Relaxed crystal structures

Hg2AsF6 (P21/c), relaxed in r2SCAN:
{"group": "P2_1/c", "cell": {"a": 5.245, "b": 12.13, "c": 9.851, "beta": 100.52}, "sites": [["Hg", "4e", -0.0078, 0.0232, 0.129], ["Hg", "4e", -0.0079, 0.0804, 0.3912], ["As", "4e", 0.5099, 0.2903, 0.1824], ["F", "4e", 0.8231, 0.3003, 0.2787], ["F", "4e", 0.4048, 0.3874, 0.2897], ["F", "4e", 0.4411, 0.1839, 0.2884], ["F", "4e", 0.1937, 0.2798, 0.0865], ["F", "4e", 0.6153, 0.1942, 0.0744], ["F", "4e", 0.5748, 0.3963, 0.0744]]}

NaHg4F5 (I4/mmm), relaxed in r2SCAN:
{"group": "I4/mmm", "cell": {"a": 3.556, "c": 26.785}, "sites": [["Na", "2b", 0, 0, 0.5], ["Hg", "4e", 0, 0, 0.0975], ["Hg", "4e", 0, 0, 0.1933], ["F", "2a", 0, 0, 0], ["F", "4e", 0, 0, 0.2749], ["F", "4e", 0, 0, 0.4225]]}

Hg3AlF6 (R-3m), relaxed in r2SCAN:
{"group": "R-3m", "cell": {"a": 7.617, "c": 20.639}, "sites": [["Hg", "18h", 0.1488, 0.8512, 0.2729], ["Al", "6c", 0, 0, 0.1191], ["F", "18h", 0.1135, 0.8865, 0.173], ["F", "18h", 0.1144, 0.8856, 0.9259]]}

PbHg4F6 (P4/nmm), relaxed in r2SCAN:
{"group": "P4/nmm", "origin": 2, "cell": {"a": 3.733, "c": 28.304}, "sites": [["Pb", "2c", 0.25, 0.25, 0.0573], ["Hg", "2c", 0.25, 0.25, 0.8335], ["Hg", "2c", 0.25, 0.25, 0.7437], ["Hg", "2c", 0.25, 0.25, 0.3591], ["Hg", "2c", 0.25, 0.25, 0.4486], ["F", "2a", 0.75, 0.25, 0], ["F", "2c", 0.25, 0.25, 0.1429], ["F", "2c", 0.25, 0.25, 0.9131], ["F", "2c", 0.25, 0.25, 0.6682], ["F", "2c", 0.25, 0.25, 0.2837], ["F", "2c", 0.25, 0.25, 0.5239]]}

PbHg2F4 (P4/nmm), relaxed in r2SCAN:
{"group": "P4/nmm", "origin": 2, "cell": {"a": 3.761, "c": 17.337}, "sites": [["Pb", "2c", 0.25, 0.25, 0.0928], ["Hg", "2c", 0.25, 0.25, 0.7299], ["Hg", "2c", 0.25, 0.25, 0.5834], ["F", "2a", 0.75, 0.25, 0], ["F", "2c", 0.25, 0.25, 0.2321], ["F", "2c", 0.25, 0.25, 0.8593], ["F", "2c", 0.25, 0.25, 0.4605]]}

PbHg2CdF6 (P4/nmm), relaxed in r2SCAN:
{"group": "P4/nmm", "origin": 2, "cell": {"a": 3.789, "c": 22.656}, "sites": [["Cd", "2c", 0.25, 0.25, 0.9403], ["Pb", "2c", 0.25, 0.25, 0.1897], ["Hg", "2c", 0.25, 0.25, 0.6755], ["Hg", "2c", 0.25, 0.25, 0.5634], ["F", "2a", 0.75, 0.25, 0], ["F", "4f", 0.75, 0.25, 0.1194], ["F", "2c", 0.25, 0.25, 0.2957], ["F", "2c", 0.25, 0.25, 0.7739], ["F", "2c", 0.25, 0.25, 0.4696]]}

Hg2CdF4 (P4/nmm), relaxed in r2SCAN:
{"group": "P4/nmm", "origin": 2, "cell": {"a": 3.649, "c": 16.645}, "sites": [["Cd", "2c", 0.25, 0.25, 0.0817], ["Hg", "2c", 0.25, 0.25, 0.7415], ["Hg", "2c", 0.25, 0.25, 0.5891], ["F", "2a", 0.75, 0.25, 0], ["F", "2c", 0.25, 0.25, 0.2098], ["F", "2c", 0.25, 0.25, 0.8717], ["F", "2c", 0.25, 0.25, 0.46]]}

CaHg2CdF6 (P4/nmm), relaxed in PBEsol:
{"group": "P4/nmm", "origin": 2, "cell": {"a": 3.728, "c": 21.975}, "sites": [["Cd", "2c", 0.25, 0.25, 0.9377], ["Ca", "2c", 0.25, 0.25, 0.1855], ["Hg", "2c", 0.25, 0.25, 0.6805], ["Hg", "2c", 0.25, 0.25, 0.5655], ["F", "2a", 0.75, 0.25, 0], ["F", "4f", 0.75, 0.25, 0.1246], ["F", "2c", 0.25, 0.25, 0.2841], ["F", "2c", 0.25, 0.25, 0.7794], ["F", "2c", 0.25, 0.25, 0.4689]]}

Pb2Hg4CdF10 (I4/mmm), relaxed in r2SCAN:
{"group": "I4/mmm", "cell": {"a": 3.781, "c": 39.959}, "sites": [["Cd", "2a", 0, 0, 0], ["Pb", "4e", 0, 0, 0.4262], ["Hg", "4e", 0, 0, 0.1504], ["Hg", "4e", 0, 0, 0.214], ["F", "8g", 0, 0.5, 0.0339], ["F", "4e", 0, 0, 0.3659], ["F", "4e", 0, 0, 0.0945], ["F", "4e", 0, 0, 0.2672]]}

Pb2Hg4CdF10 (P4/nmm), relaxed in r2SCAN:
{"group": "P4/nmm", "origin": 2, "cell": {"a": 3.86, "c": 39.531}, "sites": [["Pb", "2c", 0.25, 0.25, 0.0407], ["Pb", "2c", 0.25, 0.25, 0.1882], ["Cd", "2c", 0.25, 0.25, 0.8849], ["Hg", "2c", 0.25, 0.25, 0.7355], ["Hg", "2c", 0.25, 0.25, 0.6714], ["Hg", "2c", 0.25, 0.25, 0.4002], ["Hg", "2c", 0.25, 0.25, 0.4642], ["F", "2a", 0.75, 0.25, 0], ["F", "4f", 0.75, 0.25, 0.0811], ["F", "4f", 0.75, 0.25, 0.1487], ["F", "2c", 0.25, 0.25, 0.2484], ["F", "2c", 0.25, 0.25, 0.7913], ["F", "2c", 0.25, 0.25, 0.618], ["F", "2c", 0.25, 0.25, 0.3468], ["F", "2c", 0.25, 0.25, 0.5176]]}

Pb2Hg4CdF10 (P4/mmm), relaxed in r2SCAN:
{"group": "P4/mmm", "cell": {"a": 3.78, "c": 39.967}, "sites": [["Cd", "2g", 0, 0, 0.1823], ["Pb", "2h", 0.5, 0.5, 0.1085], ["Pb", "2h", 0.5, 0.5, 0.2562], ["Hg", "2g", 0, 0, 0.0319], ["Hg", "2g", 0, 0, 0.3328], ["Hg", "2g", 0, 0, 0.3963], ["Hg", "2h", 0.5, 0.5, 0.4683], ["F", "4i", 0, 0.5, 0.1484], ["F", "4i", 0, 0.5, 0.2162], ["F", "2h", 0.5, 0.5, 0.0482], ["F", "2h", 0.5, 0.5, 0.3164], ["F", "2h", 0.5, 0.5, 0.4152], ["F", "2g", 0, 0, 0.0879], ["F", "2g", 0, 0, 0.2769], ["F", "2g", 0, 0, 0.4495]]}
